Relaxed structures: Pbcn W2C(101) on R-3m LaSb5O12(10-11)

2 cells of W2C(101) on 2 of LaSb5O12(10-11), with [10-1] along [01-1-1]; the film is strained by +4.0% and −3.5% in the plane and −0.1% along its normal. The learned potential PET-MAD placed the film on the substrate, for up to three pairs of terminations. DFT then relaxed up to 6 Å on each side of the interface, with the rest of the substrate held and the rest of the film rigid, and the same atoms of each slab alone.

The interface (28 C, 8 La, 96 O, 40 Sb and 56 W atoms), relaxed in r2SCAN+rVV10:
228
Lattice="3.0515 6.1866 0 -10.7449 6.1866 0 0 0 50.4" pbc="T T F"
O -6.254 8.599 6.714
O -1.379 7.828 6.914
Sb -3.046 6.872 7.127
Sb -3.035 2.374 8.128
Sb -6.695 8.94 8.444
O -2.518 5.581 8.554
O -3.909 7.928 8.57
O -0.196 1.456 8.713
O -6.224 10.933 8.706
O -8.441 9.483 9.081
O 0.075 6.935 9.227
O -6.793 7.066 9.234
O -4.41 3.24 9.273
O -0.033 4.337 9.359
O -6.663 4.441 9.445
Sb 0.634 2.589 10.007
Sb -8.074 5.66 10.085
Sb -1.201 5.703 10.102
La 2.271 5.796 10.116
Sb -3.052 8.855 10.114
La -4.621 5.775 10.269
O -9.282 7.056 10.681
O -2.442 7.106 10.799
O -4.794 8.334 10.947
O -2.466 4.495 11.013
O -0.917 2.006 11.156
O -6.276 10.752 11.231
O 1.427 3.594 11.578
O -6.829 5.94 11.641
O 0.019 5.94 11.648
O -5.371 3.603 11.684
Sb -2.308 2.884 12.207
Sb -6.154 9.082 12.225
O -4.504 5.778 12.794
O 2.394 5.778 12.794
Sb -6.168 4.743 13.074
Sb 0.731 4.743 13.074
O -0.933 3.709 13.354
O -4.78 9.896 13.354
Sb -10.039 6.626 13.956
Sb -3.141 6.626 13.956
O -5.478 3.558 14.495
O 1.42 3.558 14.495
O -6.926 5.886 14.495
O -0.027 5.886 14.495
O -0.657 1.285 15.119
O -2.985 5.029 15.119
O -4.504 7.472 15.119
O -6.832 11.215 15.119
O -3.01 2.417 15.325
O -6.857 8.604 15.325
Sb -4.244 3.795 16.018
La -0.795 3.795 16.018
Sb -6.168 6.888 16.018
Sb 0.731 6.888 16.018
Sb -8.091 9.981 16.018
La -4.642 9.981 16.018
O -5.478 5.172 16.71
O 1.42 5.172 16.71
O -7.831 6.304 16.917
O -0.933 6.304 16.917
O -9.351 8.747 16.917
O -2.452 8.747 16.917
O -1.563 1.703 17.541
O -3.01 4.031 17.541
O -5.41 7.89 17.541
O -6.857 10.218 17.541
Sb -9.195 7.151 18.08
Sb -2.296 7.151 18.08
O -0.657 3.88 18.682
O -4.504 10.067 18.682
Sb -2.321 2.846 18.962
Sb -6.168 9.033 18.962
O -7.831 7.998 19.242
O -0.933 7.998 19.242
Sb -6.192 4.728 19.844
Sb 0.706 4.728 19.844
O -1.631 1.661 20.383
O -3.079 3.989 20.383
O -5.478 7.847 20.383
O -6.926 10.175 20.383
O 0.862 3.131 21.007
O -7.555 5.574 21.007
O -0.657 5.574 21.007
O -2.985 9.318 21.007
O -9.909 6.707 21.214
O -3.01 6.707 21.214
Sb -0.398 1.897 21.906
Sb -2.321 4.991 21.906
La -7.693 8.084 21.906
Sb -4.244 8.084 21.906
La -0.795 8.084 21.906
Sb -6.168 11.177 21.906
O -1.631 3.275 22.599
O -5.478 9.461 22.599
O -3.985 4.407 22.805
O -5.504 6.85 22.805
O 1.395 6.85 22.805
O -7.831 10.594 22.805
O 0.836 2.134 23.43
O -8.461 5.992 23.43
O -1.563 5.992 23.43
O -3.01 8.321 23.43
Sb -5.348 5.253 23.968
Sb 1.55 5.253 23.968
O -7.555 8.17 24.571
O -0.657 8.17 24.571
Sb -9.219 7.135 24.851
Sb -2.321 7.135 24.851
O -3.94 6.02 25.132
O 2.902 6.104 25.143
Sb -2.401 2.812 25.771
Sb -6.245 9.046 25.791
O -3.092 8.324 26.149
O 0.863 2.123 26.286
O -8.631 5.892 26.304
O -1.607 5.973 26.304
O -6.112 7.314 26.637
O 0.814 7.321 26.794
O -6.062 4.786 26.998
O -3.723 3.562 27.078
O -7.501 9.827 27.205
O 0.931 4.812 27.407
Sb -7.289 6.178 27.706
La 2.968 6.216 27.7
La -3.812 6.007 27.807
Sb -2.494 9.232 27.765
Sb -0.451 6.186 27.935
Sb -9.237 9.225 27.964
O -4.303 8.573 28.262
O -0.243 2.367 28.536
O -8.56 7.503 28.531
O -1.752 7.574 28.506
O -1.635 4.913 28.772
O -8.151 4.963 28.952
O -5.964 6.561 29.105
O 0.91 6.788 29.284
O -5.166 4.058 29.424
Sb -1.889 2.655 29.554
Sb -5.439 8.411 29.871
O -8.808 10.017 29.882
O -3.877 7.084 30.355
Sb -6.825 4.592 30.516
O -0.579 2.307 31.163
W -8.409 10.052 31.7
W -3.055 6.99 31.977
C -7.665 8.148 31.98
C -2.298 5.036 32.064
C -2.077 8.746 32.248
C -7.512 11.837 32.167
W -9.637 7.552 32.436
W -1.624 3.187 32.554
W -4.227 4.407 32.573
W -7.036 6.273 32.61
W -6.067 11.092 33.513
W 1.942 6.303 33.645
W -0.646 7.96 33.566
W -3.444 9.413 33.662
C -0.28 2.036 33.831
C -0.056 5.949 33.784
C -5.455 9.064 33.806
C -5.644 5.153 33.852
W 0.656 3.93 34.056
W -4.713 7.04 34.105
W -7.432 8.576 34.086
W -2.008 5.464 34.174
W -1.614 2.742 35.326
W -4.394 4.255 35.349
W -6.994 5.822 35.328
W -9.753 7.338 35.287
C -8.854 9.212 35.547
C -3.618 2.217 35.581
C -9 5.312 35.569
C -3.474 6.116 35.588
W -7.984 11.089 35.839
W 0.102 6.392 35.931
W -2.609 7.992 35.86
W -5.294 9.494 35.926
W 0.524 3.613 37.043
W -2.164 5.194 37.02
W -7.549 8.297 37
W -4.856 6.715 37.063
C -1.48 3.176 37.363
C 1.42 5.478 37.352
C -6.852 6.269 37.363
C -3.952 8.572 37.352
W -0.748 1.154 37.624
W -3.467 2.666 37.637
W -6.12 4.247 37.624
W -8.839 5.759 37.637
W 0.019 6.154 38.805
W -2.722 7.654 38.823
W -5.353 9.247 38.805
W -8.094 10.747 38.823
C -4.867 3.333 39.075
C -1.972 5.634 39.055
C -10.239 6.426 39.075
C -7.344 8.728 39.055
W -1.277 3.614 39.424
W -3.978 5.197 39.387
W -6.65 6.707 39.424
W -9.351 8.29 39.387
W -3.573 2.455 40.518
W -8.946 5.549 40.518
W -0.833 0.84 40.58
W -6.205 3.933 40.58
C 0.217 6.598 40.843
C -5.156 9.691 40.843
C -0.022 2.736 40.904
C -5.395 5.829 40.904
W -1.79 6.098 41.102
W -7.162 9.191 41.102
W 0.974 4.537 41.163
W -4.398 7.63 41.163
W -1.551 3.548 42.224
W -4.039 4.83 42.197
W -6.923 6.641 42.224
W -9.412 7.923 42.197
W -2.36 8.557 42.702
W -7.732 11.65 42.702
C -3.417 2.885 42.78
C -8.79 5.978 42.78
C -3.286 6.699 42.754
W 0.363 7.117 42.788
C -8.658 9.793 42.754
W -5.01 10.21 42.788
W -1.685 5.8 43.625
W -7.058 8.894 43.625

The strained slab of Pbcn W2C(101) alone (28 C and 56 W atoms), relaxed in r2SCAN+rVV10:
84
Lattice="3.0515 6.1866 0 -10.7449 6.1866 0 0 0 25.6" pbc="T T F"
C -2.446 4.862 6.931
C -7.818 7.955 6.931
W -3.061 6.819 7.19
C -2.254 8.67 7.161
W -8.433 9.912 7.19
C -7.627 11.763 7.162
W -1.731 3.061 7.625
W -4.344 4.254 7.569
W -7.103 6.155 7.625
W -9.716 7.347 7.569
W 1.771 6.274 8.623
W -0.802 7.85 8.57
W -3.602 9.367 8.623
W -6.175 10.943 8.57
C -0.19 5.833 8.815
C -5.562 8.927 8.816
C -0.354 1.943 8.857
C -5.727 5.037 8.857
W 0.521 3.829 9.095
W -2.135 5.323 9.079
W -4.851 6.922 9.095
W -7.508 8.416 9.079
W -1.736 2.57 10.34
W -4.484 4.125 10.329
W -7.108 5.663 10.34
W -9.856 7.219 10.329
C -3.566 5.979 10.588
C -0.691 8.271 10.589
C -8.939 9.073 10.588
C -6.064 11.364 10.589
W -2.728 7.854 10.871
W -8.1 10.947 10.871
W -0.021 6.261 10.95
W -5.393 9.354 10.95
W -2.268 5.06 12.032
W -7.64 8.153 12.032
W 0.413 3.476 12.075
W -4.959 6.569 12.075
C -1.593 3.034 12.378
C 1.307 5.336 12.366
C -6.965 6.127 12.378
C -4.065 8.43 12.366
W -0.86 1.012 12.639
W -6.233 4.105 12.639
W -3.58 2.523 12.652
W -8.952 5.617 12.652
W -0.094 6.012 13.82
W -2.835 7.511 13.838
W -5.466 9.105 13.82
W -8.207 10.605 13.838
C -4.98 3.191 14.089
C -2.085 5.492 14.069
C -10.352 6.284 14.089
C -7.457 8.585 14.069
W -1.39 3.471 14.438
W -4.091 5.055 14.402
W -6.762 6.565 14.438
W -9.463 8.148 14.402
W -3.686 2.313 15.532
W -9.059 5.407 15.532
W -0.946 0.697 15.594
W -6.318 3.791 15.594
C -0.135 2.594 15.919
C -5.507 5.687 15.919
C 0.104 6.456 15.857
C -5.268 9.549 15.857
W -1.903 5.956 16.117
W -7.275 9.049 16.117
W 0.861 4.394 16.177
W -4.511 7.488 16.177
W -1.663 3.405 17.239
W -4.152 4.688 17.212
W -7.036 6.499 17.239
W -9.525 7.781 17.212
W -2.473 8.415 17.716
W -7.845 11.508 17.716
C -3.53 2.743 17.795
C -8.903 5.836 17.795
C -3.398 6.557 17.768
W 0.25 6.975 17.802
C -8.771 9.65 17.768
W -5.122 10.068 17.802
W -1.798 5.658 18.64
W -7.17 8.751 18.64
